Relaxed structures from a DFT study of the ligand transfer F* + AlCl(CH3)2 → Cl* + AlF(CH3)2, which hands Cl to a top Sc atom (originally bonded to 5 F) on ScF3(100) at its fivefold site

They can include metastable forms and reference structures, such as a clean host or a free molecule. Learned potentials proposed many of the starting structures, and made any amorphous part.

A slab (90 F and 30 Sc atoms), relaxed in r2SCAN+rVV10 with the first 35 atoms held:
120
Lattice="12.7155 0 0 0 12.7155 0 0 0 27.5" pbc="T T F"
F 8.837 1.39 6.002
F 1.21 3.934 6.002
F 6.298 6.477 6
F 11.379 9.02 6.001
F 3.749 11.561 6.002
Sc 8.912 1.263 7.825
Sc 1.282 3.806 7.824
Sc 6.368 6.349 7.822
Sc 11.455 8.892 7.823
Sc 3.825 11.435 7.824
F 10.866 0.598 7.906
F 0.639 1.844 7.917
F 3.237 3.141 7.907
F 5.725 4.387 7.915
F 8.323 5.684 7.906
F 10.812 6.931 7.918
F 0.694 8.227 7.902
F 3.183 9.474 7.919
F 5.78 10.771 7.904
F 8.268 12.017 7.918
F 4.487 0.663 8.087
F 6.963 1.904 8.101
F 9.573 3.205 8.089
F 12.049 4.447 8.099
F 1.943 5.748 8.091
F 4.419 6.989 8.096
F 7.029 8.292 8.088
F 9.506 9.533 8.1
F 12.117 10.835 8.087
F 1.877 12.076 8.102
Sc 0.005 0.001 8.293
Sc 5.091 2.544 8.293
Sc 10.177 5.087 8.293
Sc 2.548 7.63 8.292
Sc 7.634 10.173 8.293
F 8.979 1.148 9.974
F 1.348 3.691 9.974
F 6.433 6.235 9.972
F 11.522 8.778 9.972
F 3.894 11.321 9.974
F 12.639 0.138 10.208
F 5.011 2.681 10.207
F 10.098 5.224 10.208
F 2.468 7.767 10.207
F 7.552 10.31 10.208
Sc 8.91 1.262 11.928
Sc 1.281 3.805 11.928
Sc 6.366 6.348 11.926
Sc 11.452 8.891 11.927
Sc 3.823 11.434 11.927
F 4.437 0.642 12
F 6.986 1.876 11.983
F 9.524 3.184 11.998
F 12.072 4.42 11.984
F 1.894 5.728 11.997
F 4.442 6.963 11.985
F 6.98 8.271 11.998
F 9.528 9.505 11.982
F 12.066 10.814 11.999
F 1.899 12.048 11.982
F 10.816 0.653 12.217
F 0.671 1.897 12.2
F 3.187 3.196 12.216
F 5.758 4.44 12.2
F 8.273 5.739 12.214
F 10.843 6.984 12.201
F 0.644 8.282 12.213
F 3.214 9.526 12.201
F 5.73 10.826 12.217
F 8.3 12.069 12.201
Sc 5.096 2.533 12.271
Sc 10.181 5.076 12.271
Sc 2.551 7.619 12.271
Sc 7.638 10.162 12.271
Sc 0.009 12.705 12.271
F 8.819 1.41 13.991
F 1.19 3.952 13.991
F 6.278 6.494 13.99
F 11.363 9.038 13.99
F 3.732 11.582 13.991
F 5.165 2.416 14.224
F 10.248 4.957 14.224
F 2.614 7.501 14.224
F 7.707 10.044 14.224
F 0.079 12.589 14.224
Sc 8.903 1.27 15.906
Sc 1.273 3.813 15.906
Sc 6.36 6.356 15.905
Sc 11.445 8.899 15.905
Sc 3.816 11.443 15.905
F 10.774 0.626 16.09
F 0.666 1.933 16.109
F 3.144 3.169 16.089
F 5.752 4.475 16.109
F 8.23 5.711 16.091
F 10.838 7.018 16.101
F 0.6 8.256 16.097
F 3.209 9.561 16.106
F 5.687 10.798 16.091
F 8.296 12.105 16.105
F 4.454 0.569 16.282
F 7.05 1.869 16.297
F 9.54 3.112 16.285
F 12.136 4.413 16.295
F 1.911 5.654 16.286
F 4.506 6.956 16.291
F 6.998 8.198 16.284
F 9.593 9.498 16.299
F 12.083 10.742 16.279
F 1.964 12.042 16.298
Sc 5.094 2.532 16.373
Sc 10.18 5.075 16.372
Sc 2.55 7.618 16.374
Sc 7.637 10.161 16.373
Sc 0.007 12.704 16.373
F 12.644 0.118 18.194
F 5.015 2.663 18.193
F 10.105 5.211 18.193
F 2.475 7.749 18.195
F 7.559 10.296 18.193

A slab (1 Al, 2 C, 1 Cl, 90 F, 6 H and 30 Sc atoms), relaxed in r2SCAN+rVV10 with the first 35 atoms held:
130
Lattice="12.7155 0 0 0 12.7155 0 0 0 27.5" pbc="T T F"
F 8.837 1.39 6.002
F 1.21 3.934 6.002
F 6.298 6.477 6
F 11.379 9.02 6.001
F 3.749 11.561 6.002
Sc 8.912 1.263 7.825
Sc 1.282 3.806 7.824
Sc 6.368 6.349 7.822
Sc 11.455 8.892 7.823
Sc 3.825 11.435 7.824
F 10.866 0.598 7.906
F 0.639 1.844 7.917
F 3.237 3.141 7.907
F 5.725 4.387 7.915
F 8.323 5.684 7.906
F 10.812 6.931 7.918
F 0.694 8.227 7.902
F 3.183 9.474 7.919
F 5.78 10.771 7.904
F 8.268 12.017 7.918
F 4.487 0.663 8.087
F 6.963 1.904 8.101
F 9.573 3.205 8.089
F 12.049 4.447 8.099
F 1.943 5.748 8.091
F 4.419 6.989 8.096
F 7.029 8.292 8.088
F 9.506 9.533 8.1
F 12.117 10.835 8.087
F 1.877 12.076 8.102
Sc 0.005 0.001 8.293
Sc 5.091 2.544 8.293
Sc 10.177 5.087 8.293
Sc 2.548 7.63 8.292
Sc 7.634 10.173 8.293
F 8.93 1.158 10.021
F 1.31 3.718 9.968
F 6.442 6.254 9.959
F 11.546 8.773 9.969
F 3.922 11.375 10.007
F 12.667 0.119 10.208
F 5.048 2.602 10.206
F 10.099 5.228 10.21
F 2.44 7.725 10.207
F 7.52 10.372 10.196
Sc 1.27 3.808 11.924
Sc 6.366 6.356 11.909
F 6.98 8.279 11.923
Sc 11.458 8.894 11.919
F 9.537 9.529 11.893
Sc 8.914 1.266 12.005
F 9.521 3.196 12.01
F 12.071 4.445 12.013
F 1.898 5.728 12.048
F 4.444 6.969 11.989
F 12.096 10.803 12.011
Sc 3.828 11.435 11.98
F 1.916 12.078 12.005
F 6.983 1.88 12.122
F 3.173 3.184 12.086
F 5.765 4.454 12.08
F 3.208 9.518 12.101
F 4.459 0.637 12.159
F 10.824 0.626 12.164
F 0.646 1.908 12.193
F 8.269 5.758 12.226
F 10.827 6.997 12.198
F 0.636 8.271 12.247
Sc 7.646 10.162 12.207
Sc 5.087 2.555 12.257
Sc 10.174 5.083 12.275
Sc 2.552 7.625 12.27
F 5.745 10.811 12.274
F 8.29 12.059 12.271
Sc 0.015 12.708 12.277
F 8.977 1.391 14.048
F 1.249 3.899 13.996
F 6.269 6.488 13.992
F 11.297 9.054 13.988
F 3.664 11.385 14.034
F 4.991 2.821 14.182
F 10.257 4.982 14.231
F 2.657 7.596 14.228
F 7.809 9.777 14.154
F 0.064 12.598 14.233
F 4.399 0.688 15.78
F 5.772 10.772 15.849
F 8.292 11.999 15.774
F 6.968 1.906 15.876
Sc 1.265 3.834 15.917
Sc 6.36 6.37 15.908
Sc 11.455 8.901 15.895
Sc 8.859 1.241 16.027
F 8.239 5.766 16.049
Sc 3.846 11.487 15.978
F 0.665 1.948 16.118
F 10.857 7.023 16.109
F 0.616 8.306 16.078
Sc 7.667 10.135 16.125
F 10.763 0.614 16.154
F 1.882 5.709 16.196
F 3.266 9.59 16.246
Sc 5.082 2.569 16.269
F 9.495 3.124 16.297
F 3.125 3.253 16.276
F 12.129 4.42 16.325
F 5.763 4.532 16.308
F 4.517 6.994 16.283
F 12.057 10.746 16.287
F 1.978 12.065 16.304
Sc -0.001 0.003 16.382
Sc 10.166 5.063 16.369
Sc 2.561 7.655 16.369
F 6.991 8.223 16.382
F 9.577 9.479 16.351
H 5.091 12.546 17.625
F 5.132 2.23 18.08
F 7.557 10.544 18.099
F 12.7 0.091 18.209
F 10.05 5.269 18.185
F 2.465 7.669 18.199
H 4.749 10.835 18.228
Cl 8.22 0.792 18.502
C 5.019 11.87 18.479
Al 6.876 11.799 19.184
H 4.28 12.281 19.166
C 7.308 11.436 21.03
H 8.377 11.253 21.166
H 6.772 10.562 21.409
H 7.043 12.278 21.674

A slab (1 Al, 2 C, 1 Cl, 90 F, 6 H and 30 Sc atoms), relaxed in r2SCAN+rVV10 with the first 35 atoms held:
130
Lattice="12.7155 0 0 0 12.7155 0 0 0 27.5" pbc="T T F"
F 8.837 1.39 6.002
F 1.21 3.934 6.002
F 6.298 6.477 6
F 11.379 9.02 6.001
F 3.749 11.561 6.002
Sc 8.912 1.263 7.825
Sc 1.282 3.806 7.824
Sc 6.368 6.349 7.822
Sc 11.455 8.892 7.823
Sc 3.825 11.435 7.824
F 10.866 0.598 7.906
F 0.639 1.844 7.917
F 3.237 3.141 7.907
F 5.725 4.387 7.915
F 8.323 5.684 7.906
F 10.812 6.931 7.918
F 0.694 8.227 7.902
F 3.183 9.474 7.919
F 5.78 10.771 7.904
F 8.268 12.017 7.918
F 4.487 0.663 8.087
F 6.963 1.904 8.101
F 9.573 3.205 8.089
F 12.049 4.447 8.099
F 1.943 5.748 8.091
F 4.419 6.989 8.096
F 7.029 8.292 8.088
F 9.506 9.533 8.1
F 12.117 10.835 8.087
F 1.877 12.076 8.102
Sc 0.005 0.001 8.293
Sc 5.091 2.544 8.293
Sc 10.177 5.087 8.293
Sc 2.548 7.63 8.292
Sc 7.634 10.173 8.293
F 8.927 1.159 10.022
F 1.307 3.717 9.968
F 6.441 6.253 9.959
F 11.545 8.772 9.969
F 3.919 11.375 10.007
F 12.671 0.12 10.208
F 5.052 2.603 10.206
F 10.1 5.228 10.21
F 2.44 7.726 10.207
F 7.522 10.372 10.196
Sc 1.269 3.808 11.923
Sc 6.365 6.356 11.909
F 6.977 8.28 11.924
Sc 11.457 8.894 11.919
F 9.535 9.527 11.895
Sc 8.913 1.266 12.006
F 9.516 3.197 12.01
F 12.069 4.442 12.016
F 1.894 5.729 12.045
F 4.443 6.967 11.989
F 12.093 10.804 12.009
Sc 3.827 11.435 11.979
F 1.915 12.076 12.01
F 6.982 1.878 12.129
F 3.173 3.186 12.08
F 5.767 4.452 12.083
F 3.21 9.517 12.103
F 4.456 0.638 12.156
F 10.824 0.628 12.159
F 0.648 1.907 12.196
F 8.269 5.76 12.225
F 10.829 6.997 12.2
F 0.635 8.273 12.247
Sc 7.645 10.162 12.207
Sc 5.086 2.555 12.257
Sc 10.173 5.083 12.276
Sc 2.551 7.625 12.27
F 5.744 10.813 12.271
F 8.292 12.058 12.272
Sc 0.013 12.708 12.277
F 8.984 1.39 14.049
F 1.255 3.901 13.996
F 6.27 6.489 13.992
F 11.296 9.057 13.989
F 3.669 11.386 14.034
F 4.981 2.819 14.182
F 10.253 4.982 14.231
F 2.656 7.592 14.228
F 7.803 9.779 14.155
F 0.056 12.597 14.233
F 4.402 0.686 15.786
F 8.295 11.999 15.773
F 6.969 1.911 15.867
Sc 1.266 3.834 15.917
Sc 6.36 6.37 15.908
Sc 11.454 8.901 15.895
F 5.772 10.778 15.857
Sc 8.857 1.242 16.028
Sc 3.845 11.486 15.978
F 0.664 1.948 16.113
F 8.238 5.767 16.054
F 10.856 7.024 16.108
F 0.615 8.307 16.076
Sc 7.666 10.136 16.127
F 10.761 0.615 16.163
F 1.881 5.708 16.201
F 3.266 9.589 16.241
Sc 5.082 2.569 16.269
F 9.493 3.125 16.3
F 3.124 3.252 16.28
F 12.128 4.42 16.321
F 5.762 4.532 16.306
F 4.516 6.993 16.284
F 12.055 10.747 16.291
F 1.975 12.064 16.295
Sc 12.713 0.004 16.381
Sc 10.166 5.063 16.37
Sc 2.56 7.655 16.369
F 6.989 8.225 16.381
F 9.575 9.478 16.353
H 5.037 12.562 17.66
F 5.135 2.23 18.079
F 7.549 10.543 18.101
F 0 0.094 18.209
F 10.055 5.269 18.186
F 2.464 7.676 18.199
H 4.738 10.826 18.218
Cl 8.202 0.794 18.498
C 4.999 11.858 18.493
Al 6.862 11.796 19.184
H 4.264 12.234 19.203
C 7.301 11.441 21.03
H 8.368 11.247 21.16
H 6.758 10.575 21.419
H 7.049 12.29 21.67

A slab (1 Al, 2 C, 1 Cl, 90 F, 6 H and 30 Sc atoms), relaxed in r2SCAN+rVV10 with the first 35 atoms held:
130
Lattice="12.7155 0 0 0 12.7155 0 0 0 27.5" pbc="T T F"
F 8.837 1.39 6.002
F 1.21 3.934 6.002
F 6.298 6.477 6
F 11.379 9.02 6.001
F 3.749 11.561 6.002
Sc 8.912 1.263 7.825
Sc 1.282 3.806 7.824
Sc 6.368 6.349 7.822
Sc 11.455 8.892 7.823
Sc 3.825 11.435 7.824
F 10.866 0.598 7.906
F 0.639 1.844 7.917
F 3.237 3.141 7.907
F 5.725 4.387 7.915
F 8.323 5.684 7.906
F 10.812 6.931 7.918
F 0.694 8.227 7.902
F 3.183 9.474 7.919
F 5.78 10.771 7.904
F 8.268 12.017 7.918
F 4.487 0.663 8.087
F 6.963 1.904 8.101
F 9.573 3.205 8.089
F 12.049 4.447 8.099
F 1.943 5.748 8.091
F 4.419 6.989 8.096
F 7.029 8.292 8.088
F 9.506 9.533 8.1
F 12.117 10.835 8.087
F 1.877 12.076 8.102
Sc 0.005 0.001 8.293
Sc 5.091 2.544 8.293
Sc 10.177 5.087 8.293
Sc 2.548 7.63 8.292
Sc 7.634 10.173 8.293
F 8.95 1.23 9.996
F 1.324 3.719 9.985
F 6.429 6.22 9.989
F 11.524 8.842 9.974
F 3.881 11.31 9.978
F 12.685 0.089 10.211
F 5.06 2.708 10.205
F 10.066 5.147 10.209
F 2.464 7.772 10.207
F 7.542 10.274 10.198
F 4.407 0.664 11.918
Sc 1.272 3.814 11.941
Sc 11.449 8.896 11.93
Sc 3.828 11.444 11.931
Sc 8.912 1.256 11.984
F 12.054 4.376 12.003
Sc 6.357 6.356 11.96
F 4.41 6.93 11.972
F 10.87 6.97 12.034
F 6.956 8.284 11.971
F 9.525 9.48 12.025
F 1.897 12.014 12.013
F 10.858 0.7 12.126
F 6.965 1.865 12.11
F 3.195 3.26 12.127
F 1.834 5.75 12.05
F 12.028 10.821 12.114
F 8.319 12.044 12.068
F 0.72 1.892 12.194
Sc 5.08 2.541 12.239
F 9.486 3.21 12.156
Sc 10.177 5.091 12.244
F 0.653 8.334 12.177
F 3.246 9.532 12.237
F 5.733 10.857 12.211
F 5.78 4.425 12.255
F 8.286 5.769 12.251
Sc 2.545 7.635 12.265
Sc 7.634 10.165 12.259
Sc 0.015 12.713 12.277
F 8.921 1.146 13.983
F 6.238 6.571 13.972
F 11.356 8.8 14.022
F 3.799 11.688 14.011
F 1.241 3.889 14.054
F 4.792 2.339 14.202
F 10.505 5.239 14.206
F 2.513 7.562 14.222
F 7.695 10.11 14.207
F 0.126 12.637 14.23
F 6.955 1.875 15.715
F 9.602 3.171 15.689
F 5.658 4.469 15.659
F 8.286 5.753 15.667
Sc 6.364 6.355 15.925
Sc 11.419 8.839 15.942
Sc 3.83 11.518 15.924
Sc 8.906 1.251 15.996
Sc 1.268 3.821 15.974
F 10.815 0.622 16.051
F 4.462 6.975 16.11
F 6.98 8.237 16.081
F 3.188 9.638 16.109
F 8.29 12.067 16.125
F 0.678 1.948 16.204
Sc 5.161 2.586 16.175
Sc 10.106 5.024 16.175
F 0.569 8.216 16.212
F 12.081 10.693 16.199
F 5.681 10.87 16.151
F 1.874 5.68 16.285
Sc 2.56 7.659 16.345
F 9.582 9.464 16.275
Sc 7.626 10.166 16.349
F 1.983 12.109 16.286
F 3.174 3.221 16.385
F 12.085 4.415 16.423
F 10.786 6.958 16.437
Sc 12.702 12.686 16.366
F 4.47 0.669 16.462
F 6.097 3.198 17.891
F 9.059 4.655 17.892
H 5.506 6.087 18.03
H 7.125 6.885 18.017
F 2.637 7.695 18.179
F 7.536 10.047 18.178
F 12.682 12.703 18.195
Cl 8.666 1.762 18.33
C 6.561 5.993 18.335
Al 7.455 4.176 18.647
H 6.462 6.213 19.404
C 7.617 3.839 20.551
H 7.085 2.927 20.834
H 8.661 3.683 20.834
H 7.228 4.65 21.171

A slab (1 Cl, 89 F and 30 Sc atoms), relaxed in r2SCAN+rVV10 with the first 35 atoms held:
120
Lattice="12.7155 0 0 0 12.7155 0 0 0 27.5" pbc="T T F"
F 8.837 1.39 6.002
F 1.21 3.934 6.002
F 6.298 6.477 6
F 11.379 9.02 6.001
F 3.749 11.561 6.002
Sc 8.912 1.263 7.825
Sc 1.282 3.806 7.824
Sc 6.368 6.349 7.822
Sc 11.455 8.892 7.823
Sc 3.825 11.435 7.824
F 10.866 0.598 7.906
F 0.639 1.844 7.917
F 3.237 3.141 7.907
F 5.725 4.387 7.915
F 8.323 5.684 7.906
F 10.812 6.931 7.918
F 0.694 8.227 7.902
F 3.183 9.474 7.919
F 5.78 10.771 7.904
F 8.268 12.017 7.918
F 4.487 0.663 8.087
F 6.963 1.904 8.101
F 9.573 3.205 8.089
F 12.049 4.447 8.099
F 1.943 5.748 8.091
F 4.419 6.989 8.096
F 7.029 8.292 8.088
F 9.506 9.533 8.1
F 12.117 10.835 8.087
F 1.877 12.076 8.102
Sc 0.005 0.001 8.293
Sc 5.091 2.544 8.293
Sc 10.177 5.087 8.293
Sc 2.548 7.63 8.292
Sc 7.634 10.173 8.293
F 8.991 1.157 9.992
F 1.353 3.697 9.981
F 6.42 6.234 9.974
F 11.521 8.799 9.974
F 3.928 11.318 9.976
F 12.597 0.157 10.198
F 4.982 2.682 10.205
F 10.112 5.214 10.207
F 2.472 7.751 10.211
F 7.529 10.315 10.206
F 1.906 12.097 11.827
F 6.995 1.925 11.906
Sc 1.296 3.806 11.936
Sc 6.371 6.351 11.929
Sc 11.444 8.894 11.928
Sc 3.812 11.444 11.927
F 4.475 0.63 12.033
Sc 8.909 1.264 11.968
F 9.588 3.172 12.027
F 12.106 4.469 12.005
F 1.941 5.716 12.038
F 4.456 7.008 12.019
F 7.012 8.262 11.973
F 9.535 9.548 11.988
F 12.101 10.807 12.025
F 10.818 0.605 12.217
F 0.63 1.912 12.2
F 3.186 3.153 12.22
F 5.716 4.46 12.203
F 8.267 5.699 12.197
F 10.804 7.004 12.171
F 0.627 8.25 12.203
F 3.166 9.549 12.193
F 8.262 12.074 12.199
Sc 0.017 12.71 12.221
Sc 5.114 2.534 12.267
Sc 10.191 5.077 12.267
Sc 2.55 7.63 12.275
Sc 7.624 10.168 12.265
F 5.699 10.796 12.259
F 8.683 1.435 13.99
F 1.24 3.889 14.012
F 6.325 6.499 13.996
F 11.361 9.023 14.002
F 3.572 11.61 14
F 5.225 2.418 14.222
F 10.293 5.04 14.216
F 2.587 7.56 14.235
F 7.673 9.994 14.212
F 0.441 12.498 14.157
F 10.923 0.624 15.039
Sc 9.12 1.199 15.908
Sc 1.357 3.803 15.925
Sc 6.39 6.367 15.912
Sc 11.414 8.907 15.917
Sc 3.706 11.5 15.916
F 5.598 10.84 16.034
F 8.393 12.055 15.985
Sc 12.562 0.05 16.074
F 3.219 3.15 16.125
F 9.665 3.104 16.137
F 5.803 4.477 16.126
F 8.268 5.728 16.111
F 10.86 7.027 16.138
F 0.665 1.909 16.175
F 0.583 8.301 16.159
F 3.132 9.617 16.16
F 12.059 10.806 16.22
F 4.425 0.591 16.269
F 7.204 1.817 16.304
F 12.213 4.421 16.285
F 1.953 5.66 16.256
F 4.517 6.98 16.253
F 6.991 8.216 16.306
F 9.566 9.501 16.316
Sc 7.582 10.203 16.337
Sc 5.246 2.498 16.362
Sc 10.228 5.056 16.356
Sc 2.552 7.638 16.375
F 1.824 12.116 16.441
Cl 10.854 0.598 17.832
F 5.122 2.613 18.182
F 10.153 5.136 18.181
F 2.505 7.712 18.202
F 7.465 10.39 18.151
